Relaxed structures: amorphous Sn80Ge20 oxide

A learned potential made each cell by melting and quenching, and DFT then relaxed it at 0 K.

A cell of the glass, with its volume free (Ge7O68Sn27), relaxed in r2SCAN+rVV10:
102
Lattice="10.8883 0 0 0 10.8883 0 0 0 10.8883" pbc="T T T"
O 8.928 1.695 0.338
O 1.94 2.093 0.264
O 1.143 6.578 0.256
Sn 7.205 2.795 0.418
Sn 10.876 2.133 0.453
O 6.62 6.291 0.634
Sn 4.062 2.182 0.694
O 5.428 3.957 0.705
Sn 6.295 8.3 0.69
Sn 2.886 7.418 0.866
O 0.152 0.153 1.03
Sn 10.507 5.511 0.983
Sn 9.115 10.442 0.963
O 5.844 1.432 1.415
O 7.208 9.922 1.408
O 4.43 8.546 1.64
O 9.119 6.451 1.887
O 8.095 3.855 2.124
O 1.559 8.195 2.252
O 3.325 3.13 2.352
O 2.695 10.677 2.398
O 10.789 2.535 2.505
O 3.239 6.113 2.452
O 9.81 9.248 2.524
O 8.632 0.784 2.629
Sn 7.305 5.741 2.589
O 0.766 5.168 2.74
Sn 0.8 10.064 2.684
O 7.052 7.75 2.78
Sn 6.697 0.285 2.968
Ge 4.013 4.596 3.039
Ge 3.847 9.552 3.067
Sn 8.892 2.538 3.477
O 5.623 4.981 3.498
O 6.699 2.267 3.652
Sn 1.67 6.785 3.729
Sn 1.037 3.473 3.845
O 5.106 10.442 3.774
Sn 8.749 8.203 3.927
O 3.204 8.375 4.218
O 10.747 7.417 4.35
O 0.467 0.068 4.384
O 2.789 4.516 4.436
O 7.654 10 4.419
O 8.163 6.154 4.532
O 9.981 3.867 4.616
O 8.433 1.864 5.376
Ge 6.545 2.447 5.388
O 4.686 2.567 5.449
O 1.63 2.41 5.463
O 1.971 6.637 5.715
O 3.331 10.843 5.686
O 9.362 8.865 5.789
O 5.283 7.327 5.926
Sn 8.846 4.902 6.019
O 6.277 0.845 6.137
O 6.939 4.063 6.064
Sn 1.377 0.199 6.161
Sn 3.409 8.009 6.233
Sn 8.402 10.727 6.154
Sn 3.057 3.634 6.358
Sn 0.101 7.713 6.395
O 1.526 9.082 6.418
Ge 4.503 0.936 6.519
O 10.419 5.828 6.747
O 10.354 0.651 6.828
Sn 5.857 5.757 6.933
O 4.018 5.125 7.107
O 7.802 6.03 7.502
O 3.653 2.146 7.594
O 9.669 3.635 7.653
O 7.619 9.644 7.739
O 8.122 1.267 7.888
O 4.95 10.75 7.912
Ge 9.741 1.887 7.998
O 1.616 3.664 7.974
O 3.681 8.255 8.128
O 2.004 0.17 8.209
O 10.247 8.631 8.189
O 1.239 6.706 8.351
Sn 0.193 4.961 8.565
Sn 6.599 0.206 9.032
O 5.902 5.258 8.985
Sn 2.279 1.997 9.124
Ge 8.735 9.013 9.079
Sn 3.601 9.885 9.211
O 0.049 1.743 9.288
Sn 7.771 5.887 9.641
Sn 0.548 7.947 9.741
O 6.218 1.985 9.762
O 9.85 6.188 9.751
O 7.54 7.87 9.767
O 3.567 3.551 9.991
O 8.301 10.505 9.971
O 3.724 0.793 10.146
Ge 4.69 4.877 10.218
O 5.475 9.565 10.152
O 8.253 4.148 10.315
O 2.241 8.897 10.433
O 4.053 6.458 10.519
O 9.887 8.833 10.646
O 0.158 4.056 10.657

A cell of the glass, with its volume free (Ge7O68Sn27), relaxed in r2SCAN+rVV10:
102
Lattice="10.8364 0 0 0 10.8364 0 0 0 10.8364" pbc="T T T"
O 7.478 0.952 0.046
O 1.271 7.533 0.076
Ge 9.892 2.525 0.188
Sn 0.523 5.629 0.182
O 0.437 3.59 0.511
O 6.932 6.82 0.451
O 6.764 3.777 0.569
Sn 2.464 3.149 0.745
Sn 5.404 5.504 0.802
O 9.61 6.578 0.821
O 4.335 7.438 0.794
O 2.88 1.22 1.371
Sn 2.502 8.352 1.51
O 5.881 9.831 1.506
O 3.82 4.483 1.614
O 9.269 2.637 1.836
O 0.956 5.908 2.15
Sn 7.78 3.741 2.34
O 0.439 8.907 2.535
O 6.349 5.193 2.586
O 6.522 1.875 2.672
Sn 10.19 7.196 2.661
Sn 7.117 10.752 2.655
O 1.865 3.41 2.85
O 3.432 9.743 2.767
O 9.043 0.023 2.861
Ge 3.01 0.597 3.002
Sn 2.756 5.289 3.138
O 8.429 8.19 3.053
O 8.829 5.522 3.198
O 2.849 7.331 3.208
O 1.327 0.699 3.608
Sn 7.141 6.802 3.576
O 5.304 7.295 3.717
O 3.955 1.694 3.874
Sn 10.469 10.182 4.053
Sn 5.593 2.653 4.317
O 4.413 4.374 4.344
O 6.212 9.953 4.297
Sn 0.941 2.525 4.42
O 7.533 3.482 4.354
O 10.091 3.573 4.449
Sn 4.237 8.721 4.464
O 10.6 6.899 4.644
O 2.044 5.36 4.956
O 10.171 1.23 5.057
Sn 9.38 5.296 5.208
Ge 8.774 2.368 5.301
O 1.006 9.338 5.264
O 7.437 1.202 5.438
O 3.577 10.453 5.37
O 7.599 6.24 5.516
O 9.143 9.349 5.724
O 2.157 2.897 5.925
Sn 1.296 6.901 6.064
O 3.214 7.933 6.052
Sn 7.223 10.129 6.089
O 5.13 2.713 6.243
Sn 3.544 4.453 6.169
Ge 2.092 10.289 6.297
O 5.987 8.388 6.413
O 8.65 3.581 6.601
O 10.451 5.545 6.803
O 1.132 0.734 6.969
O 4.901 5.739 7.115
O 5.706 10.753 7.244
Sn 6.707 6.602 7.339
O 2.196 5.67 7.378
O 0.479 8.137 7.457
Ge 9.679 9.011 7.501
Ge 5.284 1.616 7.602
Sn 4.517 8.858 7.876
O 2.654 9.758 7.934
O 8.534 10.483 7.864
Sn 1.935 2.315 7.964
O 8.522 7.748 7.96
O 3.472 3.658 8.059
O 3.726 1.141 8.24
Sn 9.577 4.326 8.254
O 0.213 3.066 8.404
O 6.539 2.319 8.6
O 7.786 5.462 8.635
Sn 3.526 5.59 8.872
O 5.9 7.715 8.9
O 3.225 7.596 8.975
O 10.402 9.423 9.219
Sn 1.492 8.678 9.26
O 10.278 5.916 9.372
O 4.893 9.927 9.693
O 5.118 5.021 9.806
O 8.825 3.291 9.875
Sn 8.531 6.958 9.945
Sn 8.831 10.667 9.876
O 2.128 1.917 9.992
Sn 3.592 0.529 10.291
Ge 6.5 2.354 10.365
O 2.301 4.915 10.377
O 7.988 8.947 10.471
O 10.307 0.88 10.652
O 4.818 2.034 10.786
Sn 5.914 8.57 10.834
O 2.372 9.783 10.8

A cell of the glass, with its volume free (Ge6O66Sn27), relaxed in r2SCAN+rVV10:
99
Lattice="10.8371 0 0 0 10.8371 0 0 0 10.8371" pbc="T T T"
O 4.046 7.402 0.034
O 6.686 6.323 0.082
O 1.174 0.248 0.274
O 4.251 0.67 0.307
Sn 10.115 0.994 0.26
Sn 8.958 4.367 0.38
Sn 1.787 8.908 0.541
O 8.062 1.441 0.558
O 2.42 2.866 0.602
O 8.53 9.622 0.64
O 9.344 6.255 0.772
Ge 4.952 9.877 0.918
O 3.841 5.133 1.163
O 6.078 8.431 1.504
O 6.068 0.185 1.637
O 5.669 2.898 1.581
Sn 5.228 6.602 1.624
O 3.452 9.486 1.809
Sn 3.697 3.274 2.01
O 0.958 8.172 2.142
Sn 7.977 10.778 2.149
O 8.553 3.769 2.205
O 9.845 0.868 2.26
Ge 6.974 3.37 2.807
O 6.249 5.165 2.751
O 1.251 10.722 3.002
O 7.392 1.564 3.297
O 3.677 1.696 3.382
O 0.573 5.603 3.474
O 4.668 6.988 3.557
O 7.97 9.488 3.626
Sn 3.071 10.571 3.571
Ge 0.091 0.96 3.69
O 0.902 2.536 3.895
O 3.54 4.199 3.887
Sn 1.232 7.433 3.896
O 4.943 10.22 4.238
O 6.098 3.279 4.401
O 2.706 8.74 4.491
Sn 5.265 5.205 4.572
Sn 6.084 1.08 4.698
Sn 0.019 4.212 4.727
O 9.046 3.45 4.885
O 10.05 0.405 5.047
O 10.646 8.306 5.034
Sn 2.98 2.632 5.189
Sn 4.553 8.334 5.174
Sn 8.846 9.633 5.34
O 2.371 0.643 5.499
O 6.955 5.572 5.673
O 6.376 8.491 5.82
O 1.457 6.615 5.911
O 7.421 0.383 5.957
O 4.672 1.523 5.98
O 4.313 6.382 5.991
O 1.552 3.853 6.059
O 8.796 7.731 6.348
O 10.02 5.369 6.373
Ge 10.541 7.099 6.422
Sn 8.256 4.204 6.554
O 4.014 3.803 6.685
Sn 2.756 5.446 7.007
Sn 7.064 7.123 7.037
O 3.857 9.29 7.005
O 6.931 2.812 7.099
Ge 2.657 10.653 7.076
O 9.018 10.093 7.291
O 1.086 10.105 7.433
Sn 8.236 1.136 7.72
O 9.46 2.833 7.671
Sn 5.072 2.311 7.8
O 0.103 7.599 8.072
O 3.542 0.863 8.209
O 7.518 5.449 8.16
O 3.031 6.903 8.405
O 6.017 7.603 8.624
Sn 10.428 9.575 8.575
O 1.928 4.628 8.747
O 6.558 1.019 8.841
O 1.272 1.852 8.8
Sn 0.224 3.46 8.834
Sn 4.223 8.445 8.935
O 4.756 5.109 9.125
O 8.685 7.944 9.23
O 9.621 0.5 9.251
O 9.947 5.033 9.346
Ge 6.412 5.192 9.553
O 4.66 2.661 9.7
O 2.809 9.573 9.776
Sn 10.367 6.903 10.031
Sn 2.676 1.321 10.117
O 5.636 9.546 10.106
Sn 3.047 5.716 10.155
O 7.24 3.766 10.251
O 0.023 8.876 10.384
Sn 7.294 8.337 10.58
O 1.43 6.738 10.744
Sn 6.144 1.7 10.775
O 10.368 2.965 10.767

A cell of the glass, with its volume free (Ge7O68Sn27), relaxed in r2SCAN+rVV10:
102
Lattice="10.8876 0 0 0 10.8876 0 0 0 10.8876" pbc="T T T"
O 0.34 3.808 0.04
Ge 6.002 8.411 0.048
O 9.819 0.711 0.067
O 5.703 1.877 0.245
O 4.395 7.742 0.221
Sn 2.476 3.583 0.327
Sn 0.325 6.301 0.421
O 6.471 9.963 0.804
O 3.284 10.175 0.769
Sn 9.858 2.565 0.983
Sn 6.863 3.147 1.233
Sn 7.549 6.001 1.212
O 1.493 7.809 1.229
Sn 5.016 0.153 1.504
Sn 1.775 0.508 1.576
O 8.688 4.154 1.601
O 9.384 6.7 1.566
O 0.171 10.062 1.645
O 6.396 7.535 1.808
O 3.568 1.459 1.986
O 8.209 1.702 1.996
O 0.54 2.183 2.249
O 2.949 3.864 2.263
O 0.551 5.435 2.313
O 6.222 4.703 2.353
O 5.942 1.876 2.786
Sn 1.086 8.759 3.16
O 5.063 9.865 3.213
O 2.149 10.494 3.321
Sn 1.229 3.847 3.354
Sn 9.787 6.054 3.449
O 8.262 9.49 3.416
Sn 6.603 8.47 3.512
Ge 7.609 1.615 3.742
Sn 4.136 2.275 3.708
O 7.791 6.419 3.846
O 2.451 7.545 3.863
O 10.447 7.795 4.045
O 10.283 4.253 4.282
Sn 6.35 5.048 4.329
O 4.687 6.18 4.312
O 9.223 1.154 4.473
O 2.283 2.446 4.479
O 7.73 3.259 4.545
O 6.673 0.559 4.825
O 5.027 3.547 4.884
O 0.346 10.045 4.872
O 3.935 0.694 4.953
O 2.01 4.937 4.959
Ge 3.106 6.415 4.975
Sn 9.299 10.002 4.999
Ge 4.562 9.895 5.091
O 5.684 8.51 5.241
Sn 1.841 0.431 5.521
Sn 9.451 2.941 5.728
O 2.918 9.477 5.767
O 0.427 2.23 5.93
O 6.52 5.089 6.304
Sn 1.987 3.467 6.462
O 8.274 9.872 6.646
Ge 5.415 3.787 6.729
O 2.76 6.827 6.693
Sn 6.954 0.542 6.792
O 5.255 10.319 6.879
O 8.585 1.711 7.116
O 5.448 2.037 7.069
O 3.746 4.351 7.069
O 2.62 1.697 7.188
O 9.626 4.287 7.166
O 10.743 7.952 7.181
Sn 1.77 8.491 7.332
O 1.174 10.472 7.37
O 7.992 6.801 7.874
O 1.407 4.421 8.153
O 6.209 3.897 8.43
Ge 4.776 9.996 8.524
O 3.259 9.173 8.64
O 0.031 1.882 8.71
Sn 3.031 5.608 8.708
O 4.796 6.439 8.724
Sn 9.482 7.772 8.673
Sn 1.799 0.823 8.855
O 6.93 0.82 8.872
Sn 10.41 3.954 8.941
Sn 6.634 5.824 8.912
Sn 8.997 1.064 9.04
O 1.814 7.313 9.137
O 4.071 0.616 9.224
Sn 5.327 2.225 9.189
O 6.024 9.082 9.242
O 9.386 9.928 9.205
O 10.09 5.84 9.648
O 3.786 3.556 9.708
O 8.843 2.897 10.011
O 1.214 10.09 10.07
O 7.283 7.224 10.416
O 10.269 8.118 10.545
Sn 2.674 8.528 10.602
O 6.748 4.738 10.744
O 2.241 5.501 10.7
O 1.95 1.657 10.764
Ge 10.438 9.888 10.775

A cell of the glass, with its volume free (Ge7O68Sn27), relaxed in r2SCAN+rVV10:
102
Lattice="10.8294 0 0 0 10.8294 0 0 0 10.8294" pbc="T T T"
O 7.229 9.692 0.083
O 7.472 2.125 0.503
O 9.729 10.059 0.708
O 1.11 7.53 0.823
Sn 5.359 8.977 0.935
O 5.563 6.959 1.019
O 10.101 2.273 1.165
O 8.06 5.495 1.28
Sn 0.956 5.628 1.264
Sn 1.745 9.226 1.466
O 3.071 1.377 1.627
Sn 1.118 2.033 1.711
O 4.304 4.251 1.695
O 8.764 7.993 2.035
O 3.674 9.1 1.958
Sn 6.163 5.18 2.099
O 0.785 0.006 2.221
O 5.634 1.225 2.163
O 1.703 3.928 2.153
Ge 7.214 2.016 2.305
Sn 8.591 9.908 2.41
O 10.338 5.436 2.57
O 6.477 9.434 2.575
Ge 8.918 6.424 2.813
O 8.48 0.978 2.854
Ge 4.155 1.527 3.02
O 7.004 3.551 2.997
O 2.448 6.395 2.952
Sn 3.179 4.598 3.47
O 7.325 6.141 3.573
O 1.491 8.884 3.561
O 1.114 1.829 3.806
O 5.005 5.48 3.852
O 3.904 2.86 4.119
Ge 2.645 7.702 4.134
O 3.786 0.197 4.162
O 9.665 9.735 4.182
Sn 5.451 9.649 4.294
Sn 0.633 10.685 4.32
O 9.744 6.997 4.444
O 4.309 8.022 4.484
O 6.522 0.491 4.589
O 1.395 4.652 4.752
O 6.852 8.353 5.179
Sn 0.683 2.938 5.433
Sn 6.116 6.26 5.395
Sn 8.785 8.47 5.588
O 1.938 7.186 5.699
O 10.531 1.243 5.793
Sn 0.205 6.045 5.758
O 3.718 5.228 6.043
O 1.74 10.262 5.976
O 10.001 4.256 6.066
Sn 3.325 0.604 6.256
O 7.917 6.201 6.31
O 4.89 10.054 6.276
O 2.426 2.441 6.367
Sn 6.757 0.775 6.484
O 6.162 4.367 6.647
O 8.423 10.338 6.558
O 4.973 1.771 6.705
O 10.297 7.816 6.724
O 8.101 2.239 6.904
Sn 4.257 3.576 6.898
O 5.185 7.186 7.01
Sn 8.197 4.388 7.185
Sn 3.099 6.542 7.445
Sn 9.623 0.878 7.554
O 1.358 5.396 7.598
O 3.189 8.501 7.877
Sn 5.163 8.972 7.936
O 3.146 0.265 8.31
O 9.575 5.837 8.347
O 6.255 10.693 8.308
O 10.527 2.725 8.543
Ge 10.077 7.543 8.537
Sn 1.665 9.643 8.527
O 0.185 0.022 8.575
O 3.181 3.529 8.628
O 8.994 8.987 8.702
O 0.945 7.832 8.846
Sn 1.174 4.004 9.143
O 4.229 5.834 9.099
O 8.09 3.882 9.216
O 8.486 0.987 9.304
O 7.199 6.736 9.322
O 5.092 8.27 9.796
O 4.888 2.226 10.025
Ge 5.631 6.511 10.028
Sn 6.552 0.795 10.105
Sn 8.612 5.614 10.206
Sn 3.283 0.967 10.273
Sn 9.317 2.571 10.261
O 9.606 7.373 10.444
O 1.788 2.334 10.495
Sn 4.056 4.101 10.468
Ge 8.846 9.015 10.463
O 2.115 10.123 10.504
O 10.491 4.61 10.57
O 2.222 5.063 10.562
O 5.93 4.799 10.674
O 4.9 10.674 10.76

A cell of the glass, with its volume free (Ge7O68Sn27), relaxed in r2SCAN+rVV10:
102
Lattice="10.7973 0 0 0 10.7973 0 0 0 10.7973" pbc="T T T"
Sn 9.257 7.672 0.003
O 3.416 10.501 0.027
O 7.349 8.109 0.199
Sn 10.215 2.58 0.485
O 1.196 3.759 0.56
O 9.937 9.507 0.7
O 0.474 0.861 0.783
O 3.959 4.039 0.866
Sn 5.929 4.463 0.964
O 2.467 6.156 1.093
O 5.044 1.633 1.154
O 1.58 9.104 1.305
Sn 7.03 1.197 1.418
Sn 0.482 5.632 1.359
O 4.358 8.22 1.382
O 9.694 4.345 1.496
Ge 3.221 9.643 1.55
O 9.929 7.119 1.898
O 7.123 3.186 1.985
O 6.37 5.863 2.214
O 8.044 10.5 2.208
O 9.409 1.904 2.283
Sn 10.158 10.767 2.297
Sn 3.119 4.638 2.624
O 3.318 0.004 2.841
Sn 8.704 3.698 3.134
Sn 5.513 7.363 3.095
O 1.307 5.346 3.23
Sn 4.332 1.71 3.267
O 2.468 2.762 3.347
O 4.875 3.719 3.345
O 7.397 8.202 3.265
O 6.227 1.044 3.374
O 3.75 6.343 3.518
Sn 9.175 7.538 3.779
O 5.184 9.203 3.825
O 0.457 0.657 4.028
O 8.902 5.568 3.981
O 2.287 8.73 4.035
O 9.623 9.568 3.959
Sn 7.131 10.16 4.011
O 10.226 3.413 4.426
Sn 2.059 6.874 4.581
O 7.453 3.679 4.78
O 0.064 7.062 4.81
Sn 1.192 2.588 4.924
O 5.977 6.486 4.936
Sn 3.589 9.869 4.924
O 4.013 0.968 5.128
O 8.527 0.982 5.091
Sn 5.603 4.477 5.178
Ge 10.053 0.067 5.314
O 3.727 4.531 5.641
Sn 10.169 5.245 5.564
O 1.267 4.496 5.763
O 8.436 7.381 5.936
O 7.026 9.673 5.867
O 5.781 2.623 6.233
O 0.124 1.428 6.348
Sn 7.94 2.566 6.397
O 2.489 6.959 6.507
Sn 6.436 7.852 6.45
O 4.522 8.755 6.454
O 10.311 9.745 6.63
O 2.276 10.134 6.734
O 2.466 2.11 6.856
O 9.402 4.027 6.92
Sn 2.636 5.131 7.245
O 10.539 6.408 7.337
Ge 1.414 0.769 7.39
Sn 9.452 8.174 7.472
Sn 4.434 2.167 7.645
O 5.954 6.261 7.563
O 8.085 1.475 7.999
O 7.135 3.931 8.01
Sn 3.53 9.25 8.099
O 7.431 8.748 8.228
O 4.007 4.017 8.271
O 4.454 0.227 8.388
O 1.22 4.149 8.479
Sn 10.133 4.986 8.707
Ge 6.757 5.457 8.94
O 0.881 0.496 8.983
O 8.408 6.269 9.078
O 10.18 8.658 9.246
Ge 7.61 2.62 9.303
O 2.796 5.895 9.26
O 4.936 8.382 9.342
O 5.768 2.15 9.385
O 9.567 3.277 9.526
O 2.286 8.538 9.476
O 3.224 2.005 9.675
Ge 6.562 9.057 9.762
Sn 2.692 3.905 9.958
Ge 4.613 0.935 10.256
O 7.259 4.204 10.338
O 5.455 5.893 10.277
O 10.643 6.198 10.344
Sn 0.837 9.865 10.356
Sn 3.701 7.106 10.508
O 6.163 10.584 10.574
O 8.263 1.632 10.713
